Relaxed crystal structures

Fe5Ni2 (I4/mmm), relaxed in r2SCAN:
{"group": "I4/mmm", "cell": {"a": 2.844, "c": 19.848}, "sites": [["Fe", "2a", 0, 0, 0], ["Fe", "4e", 0, 0, 0.146], ["Fe", "4e", 0, 0, 0.428], ["Ni", "4e", 0, 0, 0.2872]]}

Fe5Ni2 (I4/mmm), relaxed in r2SCAN:
{"group": "I4/mmm", "cell": {"a": 2.497, "c": 25.858}, "sites": [["Fe", "2a", 0, 0, 0], ["Fe", "4e", 0, 0, 0.4245], ["Ni", "4e", 0, 0, 0.1439], ["Fe", "4e", 0, 0, 0.2877]]}

Fe4Ir (I4/m), relaxed in r2SCAN:
{"group": "I4/m", "cell": {"a": 6.541, "c": 2.91}, "sites": [["Fe", "8h", 0.1946, 0.3977, 0], ["Ir", "2a", 0, 0, 0]]}

Mn5B3 (I4/mcm), relaxed in r2SCAN:
{"group": "I4/mcm", "cell": {"a": 5.372, "c": 10.103}, "sites": [["Mn", "4c", 0, 0, 0], ["Mn", "16l", 0.1716, 0.6716, 0.1445], ["B", "4a", 0, 0, 0.25], ["B", "8h", 0.3813, 0.8813, 0]]}
